Relaxed crystal structures

CsAuO (I4/mmm), relaxed in r2SCAN:
{"group": "I4/mmm", "cell": {"a": 10.217, "c": 6.21}, "sites": [["Cs", "8j", 0.1996, 0.5, 0], ["Au", "8h", 0.1455, 0.1455, 0], ["O", "8i", 0.2808, 0, 0]]}

Na3AuO2 (Ibam), relaxed in r2SCAN:
{"group": "Ibam", "cell": {"a": 5.355, "b": 10.694, "c": 6.062}, "sites": [["Na", "4b", 0.5, 0, 0.25], ["Na", "8g", 0, 0.2367, 0.25], ["Au", "4c", 0, 0, 0], ["O", "8j", 0.274, 0.1356, 0]]}

Li3AuO2 (Ibam), relaxed in r2SCAN:
{"group": "Ibam", "cell": {"a": 4.863, "b": 9.56, "c": 5.432}, "sites": [["Li", "4b", 0.5, 0, 0.25], ["Li", "8g", 0, 0.2456, 0.25], ["Au", "4c", 0, 0, 0], ["O", "8j", 0.3117, 0.1453, 0]]}

Na3AuO2 (Fmmm), relaxed in r2SCAN:
{"group": "Fmmm", "cell": {"a": 14.443, "b": 12.998, "c": 4.582}, "sites": [["Na", "8h", 0, 0.139, 0], ["Na", "16o", 0.3183, 0.1669, 0], ["Au", "8g", 0.1558, 0, 0], ["O", "16o", 0.1533, 0.1553, 0]]}

Cs5Au3TeO3 (P-3m1), relaxed in r2SCAN:
{"group": "P-3m1", "cell": {"a": 6.403, "c": 23.167}, "sites": [["Cs", "1a", 0, 0, 0], ["Cs", "1b", 0, 0, 0.5], ["Cs", "2c", 0, 0, 0.1813], ["Cs", "2d", "1/3", "2/3", 0.0585], ["Cs", "2d", "1/3", "2/3", 0.3943], ["Cs", "2d", "1/3", "2/3", 0.7037], ["Au", "2c", 0, 0, 0.3442], ["Au", "2d", "1/3", "2/3", 0.2353], ["Au", "2d", "1/3", "2/3", 0.55], ["O", "6i", 0.1848, 0.8152, 0.9127], ["Te", "2d", "1/3", "2/3", 0.8762]]}

NaAuO (I4/mmm), relaxed in r2SCAN:
{"group": "I4/mmm", "cell": {"a": 9.28, "c": 4.697}, "sites": [["Na", "8j", 0.1703, 0.5, 0], ["Au", "8h", 0.1616, 0.1616, 0], ["O", "8i", 0.3108, 0, 0]]}

Na2LiAuO2 (Fmmm), relaxed in r2SCAN:
{"group": "Fmmm", "cell": {"a": 12.802, "b": 12.952, "c": 4.605}, "sites": [["Li", "8h", 0, 0.146, 0], ["Na", "16o", 0.3274, 0.1656, 0], ["Au", "8g", 0.1446, 0, 0], ["O", "16o", 0.1415, 0.1562, 0]]}

Na4LiAu3O4 (Fmm2), relaxed in r2SCAN:
{"group": "Fmm2", "cell": {"a": 13.032, "b": 4.646, "c": 13.019}, "sites": [["Li", "4a", 0, 0, 0.8423], ["Na", "8d", 0.3334, 0, 0.1673], ["Na", "8d", 0.172, 0, 0.3371], ["Au", "4a", 0, 0, 0.165], ["Au", "8d", 0.1532, 0, 0.9977], ["O", "8d", 0.1547, 0, 0.1561], ["O", "8d", 0.1428, 0, 0.8444]]}

Na4LiAu3O4 (Pmn21), relaxed in r2SCAN:
{"group": "Pmn2_1", "cell": {"a": 4.644, "b": 9.19, "c": 9.227}, "sites": [["Li", "2a", 0, 0.0938, 0.842], ["Au", "2a", 0, 0.4131, 0.1638], ["Au", "2a", 0, 0.4006, 0.8428], ["Au", "2a", 0, 0.0928, 0.1524], ["O", "2a", 0, 0.5604, -0.0006], ["O", "2a", 0, 0.2477, 0.3112], ["O", "2a", 0, 0.2353, 0.7005], ["O", "2a", 0, 0.9536, 0.9865], ["Na", "2a", 0, 0.7504, 0.8332], ["Na", "2a", 0, 0.0853, 0.5028], ["Na", "2a", 0, 0.7549, 0.1631], ["Na", "2a", 0, 0.4177, 0.5068]]}

Na4LiAu3O4 (Pmn21), relaxed in r2SCANh:
{"group": "Pmn2_1", "cell": {"a": 4.632, "b": 9.186, "c": 9.221}, "sites": [["Li", "2a", 0, 0.0937, 0.842], ["Au", "2a", 0, 0.4127, 0.1633], ["Au", "2a", 0, 0.4001, 0.8431], ["Au", "2a", 0, 0.0928, 0.1521], ["O", "2a", 0, 0.5595, 0.9994], ["O", "2a", 0, 0.2476, 0.3102], ["O", "2a", 0, 0.2354, 0.7009], ["O", "2a", 0, 0.9539, 0.9866], ["Na", "2a", 0, 0.7505, 0.8344], ["Na", "2a", 0, 0.0862, 0.5026], ["Na", "2a", 0, 0.7547, 0.1622], ["Na", "2a", 0, 0.4163, 0.5065]]}

Na8Li3Au5O8 (Amm2), relaxed in r2SCANh:
{"group": "Amm2", "cell": {"a": 4.607, "b": 12.942, "c": 12.91}, "sites": [["Li", "2a", 0, 0, 0.84], ["Li", "4e", 0.5, 0.163, 0.5006], ["Au", "2a", 0, 0, 0.1645], ["Au", "4d", 0, 0.1543, 0.9978], ["Au", "2b", 0.5, 0, 0.3589], ["Au", "2b", 0.5, 0, 0.6446], ["O", "4d", 0, 0.1562, 0.1555], ["O", "4d", 0, 0.1416, 0.8445], ["O", "4e", 0.5, 0.156, 0.3594], ["O", "4e", 0.5, 0.155, 0.6424], ["Na", "4d", 0, 0.3345, 0.1677], ["Na", "4d", 0, 0.1692, 0.337], ["Na", "4e", 0.5, 0.1659, 0.1748], ["Na", "4e", 0.5, 0.1689, 0.8266]]}

Na8Li3Au5O8 (Pm), relaxed in r2SCANh:
{"group": "Pm", "cell": {"a": 12.934, "b": 4.607, "c": 12.925, "beta": 89.95}, "sites": [["Li", "1a", 0, 0, 0.84], ["Au", "1a", -0.0002, 0, 0.1714], ["Au", "1a", 0.1546, 0, 1.0047], ["Au", "1a", 0.8451, 0, 1.0043], ["O", "1a", 0.1565, 0, 0.1621], ["O", "1a", 0.8432, 0, 0.1618], ["O", "1a", 0.1422, 0, 0.8515], ["O", "1a", 0.8576, 0, 0.851], ["Li", "1b", 0.8377, 0.5, 0.5073], ["Au", "1b", 0.1628, 0.5, 0.5083], ["Au", "1b", 0.9955, 0.5, 0.354], ["Au", "1b", 0.9966, 0.5, 0.6635], ["O", "1b", 0.1545, 0.5, 0.3524], ["O", "1b", 0.1541, 0.5, 0.6649], ["O", "1b", 0.841, 0.5, 0.3659], ["O", "1b", 0.8433, 0.5, 0.6498], ["Au", "1a", 0.359, 0, 0.5087], ["Au", "1a", 0.6436, 0, 0.5085], ["Li", "1a", 0.4997, 0, 0.3513], ["Li", "1a", 0.5002, 0, 0.6692], ["O", "1a", 0.3595, 0, 0.3526], ["O", "1a", 0.3598, 0, 0.6648], ["O", "1a", 0.6406, 0, 0.3532], ["O", "1a", 0.6415, 0, 0.6638], ["Au", "1b", 0.5005, 0.5, 0.1499], ["Au", "1b", 0.5008, 0.5, 0.8651], ["Li", "1b", 0.3385, 0.5, 0.0078], ["Li", "1b", 0.6661, 0.5, 0.0076], ["O", "1b", 0.3456, 0.5, 0.1489], ["O", "1b", 0.6554, 0.5, 0.1488], ["O", "1b", 0.3458, 0.5, 0.8666], ["O", "1b", 0.6558, 0.5, 0.8661], ["Na", "1a", 0.3357, 0, 0.177], ["Na", "1a", 0.6639, 0, 0.1759], ["Na", "1a", 0.3307, 0, 0.8402], ["Na", "1a", 0.6695, 0, 0.841], ["Na", "1a", 0.1737, 0, 0.3454], ["Na", "1a", 0.8255, 0, 0.3429], ["Na", "1a", 0.1762, 0, 0.673], ["Na", "1a", 0.8244, 0, 0.6746], ["Na", "1b", 0.1684, 0.5, 0.1748], ["Na", "1b", 0.8323, 0.5, 0.1802], ["Na", "1b", 0.1701, 0.5, 0.8415], ["Na", "1b", 0.8313, 0.5, 0.8353], ["Na", "1b", 0.3359, 0.5, 0.3366], ["Na", "1b", 0.6655, 0.5, 0.335], ["Na", "1b", 0.3373, 0.5, 0.6792], ["Na", "1b", 0.6652, 0.5, 0.6806]]}

Na4LiAu3O4 (Cm), relaxed in r2SCANh:
{"group": "Cm", "cell": {"a": 13.016, "b": 4.631, "c": 13.027, "beta": 89.96}, "sites": [["Li", "2a", 0, 0, 0.842], ["Li", "2a", 0.3395, 0, 0.4954], ["Au", "2a", 0.0003, 0, 0.1577], ["Au", "2a", 0.1541, 0, 0.9918], ["Au", "2a", 0.8464, 0, 0.992], ["Au", "2a", 0.6627, 0, 0.496], ["Au", "2a", 0.4959, 0, 0.3433], ["Au", "2a", 0.4965, 0, 0.6498], ["O", "2a", 0.1558, 0, 0.1491], ["O", "2a", 0.8447, 0, 0.1493], ["O", "2a", 0.1423, 0, 0.8387], ["O", "2a", 0.8578, 0, 0.8388], ["O", "2a", 0.6539, 0, 0.342], ["O", "2a", 0.6534, 0, 0.6506], ["O", "2a", 0.3428, 0, 0.3537], ["O", "2a", 0.3444, 0, 0.6382], ["Na", "2a", 0.3348, 0, 0.1646], ["Na", "2a", 0.6655, 0, 0.159], ["Na", "2a", 0.3284, 0, 0.8269], ["Na", "2a", 0.6724, 0, 0.8319], ["Na", "2a", 0.1673, 0, 0.3272], ["Na", "2a", 0.8341, 0, 0.3275], ["Na", "2a", 0.1678, 0, 0.666], ["Na", "2a", 0.834, 0, 0.6658]]}

Na3Li2Au3O4 (P1), relaxed in r2SCAN:
{"group": "P1", "cell": {"a": 4.648, "b": 6.842, "c": 6.805, "alpha": 84.32, "beta": 70.38, "gamma": 69.16}, "sites": [["Li", "1a", 0.16, 0, 0.68], ["Li", "1a", 0.5584, 0.3859, 0.6262], ["Au", "1a", 0.8444, 0.0071, 0.3261], ["Au", "1a", 0.8401, 0.3153, 0.9906], ["Au", "1a", 0.1767, 0.6869, 0.9815], ["O", "1a", 0.6963, 0.3214, 0.3165], ["O", "1a", 1.0103, 0.6931, 0.3015], ["O", "1a", -0.0252, 0.2914, 0.6803], ["O", "1a", 0.3297, 0.7005, 0.6698], ["Na", "1a", 0.5127, 0.6804, 0.3134], ["Na", "1a", 0.1859, 0.3327, 0.325], ["Na", "1a", 0.857, 0.6584, 0.6639]]}

CsAuTe (Pmma), relaxed in HSE06:
{"group": "Pmma", "cell": {"a": 6.47, "b": 5.424, "c": 7.265}, "sites": [["Cs", "2f", 0.25, 0.5, 0.7098], ["Au", "2a", 0, 0, 0], ["Te", "2e", 0.25, 0, 0.2813]]}
